Relaxed point defects in HfTa5Mo6 (Immm)

Each is one defect in a periodic cell, named by the atoms that it adds and removes. Nearby atoms may have rearranged, and its site needn't be the most stable one. Unless it was free, the lattice is the bulk crystal's, which may come from another functional.

Zn in place of one Hf atom (Hf4Mo30Ta25Zn), relaxed in PBEsol:
60
Lattice="6.8042 3.2083 -6.8053 6.8042 3.2083 6.8053 -4.5361 -12.8331 0" pbc="T T T"
Mo 2.273 -8.032 -4.545
Ta 4.541 -6.422 -4.534
Mo 2.271 -4.847 -4.51
Ta 4.536 -3.208 -4.527
Mo 6.801 -1.57 -4.51
Ta 4.531 0.005 -4.534
Mo 6.799 1.615 -4.545
Mo 0.015 -8.029 -2.303
Mo 4.539 -8.036 -2.293
Ta 2.273 -6.4 -2.258
Ta 6.826 -6.421 -2.255
Mo 4.548 -4.799 -2.28
Ta 2.258 -3.192 -2.266
Ta 6.814 -3.225 -2.266
Mo 4.524 -1.618 -2.28
Ta 2.246 0.004 -2.255
Ta 6.799 -0.017 -2.258
Mo 4.534 1.62 -2.293
Mo 9.057 1.612 -2.303
Ta 6.804 3.208 -2.283
Mo -2.301 -11.216 0
Ta 0.015 -9.612 0
Mo -2.261 -8.062 0
Mo 2.272 -8.04 0
Hf -0.004 -6.399 0
Hf 4.555 -6.422 0
Mo 2.269 -4.757 0
Mo 6.842 -4.813 0
Ta -0.008 -3.17 0
Ta 4.536 -3.208 0
Ta 9.08 -3.246 0
Mo 6.803 -1.659 0
Mo 2.23 -1.603 0
Zn 0 0 0
Hf 4.517 0.006 0
Hf 9.076 -0.017 0
Mo 6.8 1.623 0
Mo 11.333 1.646 0
Ta 9.057 3.196 0
Mo 11.373 4.8 0
Mo 0.015 -8.029 2.303
Mo 4.539 -8.036 2.293
Ta 2.273 -6.4 2.258
Ta 6.826 -6.421 2.255
Mo 4.548 -4.799 2.28
Ta 2.258 -3.192 2.266
Ta 6.814 -3.225 2.266
Mo 4.524 -1.618 2.28
Ta 2.246 0.004 2.255
Ta 6.799 -0.017 2.258
Mo 4.534 1.62 2.293
Mo 9.057 1.612 2.303
Ta 6.804 3.208 2.283
Mo 2.273 -8.032 4.545
Ta 4.541 -6.422 4.534
Mo 2.271 -4.847 4.51
Ta 4.536 -3.208 4.527
Mo 6.801 -1.57 4.51
Ta 4.531 0.005 4.534
Mo 6.799 1.615 4.545

Zn in place of one Ta atom (Hf5Mo30Ta24Zn), relaxed in PBEsol:
60
Lattice="6.8042 3.2083 -6.8053 6.8042 3.2083 6.8053 -4.5361 -12.8331 0" pbc="T T T"
Hf 6.804 3.208 -6.795
Mo 2.271 -8.013 -4.502
Ta 4.541 -6.418 -4.54
Mo 2.272 -4.844 -4.516
Ta 4.536 -3.208 -4.536
Mo 6.8 -1.573 -4.516
Ta 4.531 0.001 -4.54
Mo 6.801 1.596 -4.502
Mo 0.014 -8.053 -2.296
Mo 4.528 -8.04 -2.295
Ta 2.275 -6.454 -2.271
Ta 6.816 -6.4 -2.272
Mo 4.541 -4.808 -2.293
Ta 2.272 -3.231 -2.27
Ta 6.8 -3.185 -2.27
Mo 4.531 -1.609 -2.293
Ta 2.256 -0.017 -2.272
Ta 6.797 0.038 -2.271
Mo 4.544 1.623 -2.295
Mo 9.059 1.636 -2.296
Zn 6.804 3.208 -2.264
Mo -2.265 -11.202 -0.001
Ta 0.017 -9.629 -0.014
Mo 2.273 -8.061 -0.002
Mo -2.26 -8.048 -0.011
Hf 0.01 -6.43 -0.001
Hf 4.539 -6.42 0.002
Mo 2.271 -4.801 0.002
Mo 6.813 -4.778 0.007
Ta -0.003 -3.222 -0.017
Ta 4.536 -3.208 0.004
Ta 9.076 -3.194 -0.017
Mo 2.259 -1.639 0.007
Mo 6.801 -1.616 0.002
Hf 4.533 0.004 0.002
Hf 9.062 0.014 -0.001
Mo 6.799 1.644 -0.002
Mo 11.332 1.632 -0.011
Ta 9.055 3.212 -0.014
Mo 11.337 4.785 -0.001
Mo 0.012 -8.028 2.285
Mo 4.54 -8.038 2.293
Ta 2.271 -6.401 2.287
Ta 6.825 -6.422 2.285
Mo 4.547 -4.801 2.302
Ta 2.259 -3.195 2.271
Ta 6.814 -3.221 2.271
Mo 4.526 -1.616 2.302
Ta 2.248 0.006 2.285
Ta 6.801 -0.015 2.287
Mo 4.532 1.621 2.293
Mo 9.061 1.612 2.285
Ta 6.804 3.208 2.263
Mo 2.271 -7.999 4.515
Ta 4.551 -6.422 4.534
Mo 2.266 -4.803 4.513
Ta 4.536 -3.208 4.533
Mo 6.807 -1.614 4.513
Ta 4.521 0.005 4.534
Mo 6.801 1.583 4.515

Zn in place of one Mo atom (Hf5Mo29Ta25Zn), relaxed in PBEsol:
60
Lattice="6.8042 3.2083 -6.8053 6.8042 3.2083 6.8053 -4.5361 -12.8331 0" pbc="T T T"
Mo 2.265 -8.008 -4.509
Ta 4.539 -6.418 -4.534
Mo 2.27 -4.817 -4.528
Ta 4.546 -3.21 -4.539
Mo 6.814 -1.6 -4.517
Ta 4.531 0.001 -4.539
Mo 6.803 1.582 -4.526
Mo 0.014 -8.039 -2.281
Mo 4.52 -8.033 -2.28
Ta 2.269 -6.403 -2.296
Ta 6.797 -6.413 -2.271
Mo 4.536 -4.802 -2.292
Ta 2.273 -3.217 -2.272
Ta 6.809 -3.203 -2.275
Mo 4.539 -1.617 -2.294
Ta 2.262 -0.004 -2.283
Ta 6.802 0.014 -2.271
Mo 4.532 1.62 -2.296
Mo 9.068 1.627 -2.289
Ta 6.8 3.199 -2.289
Mo -2.277 -11.213 0
Ta -0.031 -9.647 0
Zn 2.267 -8.068 0
Mo -2.255 -8.05 0
Hf 0 -6.418 0
Hf 4.533 -6.413 0
Mo 2.273 -4.803 0
Mo 6.809 -4.773 0
Ta 0.007 -3.219 0
Ta 4.539 -3.214 0
Ta 9.071 -3.204 0
Mo 2.272 -1.643 0
Mo 6.798 -1.62 0
Hf 0.001 -0.001 0
Hf 4.535 0.009 0
Hf 9.067 0.012 0
Mo 11.345 1.629 0
Mo 6.799 1.678 0
Ta 9.105 3.194 0
Mo 11.329 4.787 0
Mo 0.014 -8.039 2.281
Mo 4.52 -8.033 2.28
Ta 2.269 -6.403 2.296
Ta 6.797 -6.413 2.271
Mo 4.536 -4.802 2.292
Ta 2.273 -3.217 2.272
Ta 6.809 -3.203 2.275
Mo 4.539 -1.617 2.294
Ta 2.262 -0.004 2.283
Ta 6.802 0.014 2.271
Mo 4.532 1.62 2.296
Mo 9.068 1.627 2.289
Ta 6.8 3.199 2.289
Mo 2.265 -8.008 4.509
Ta 4.539 -6.418 4.534
Mo 2.27 -4.817 4.528
Ta 4.546 -3.21 4.539
Mo 6.814 -1.6 4.517
Ta 4.531 0.001 4.539
Mo 6.803 1.582 4.526
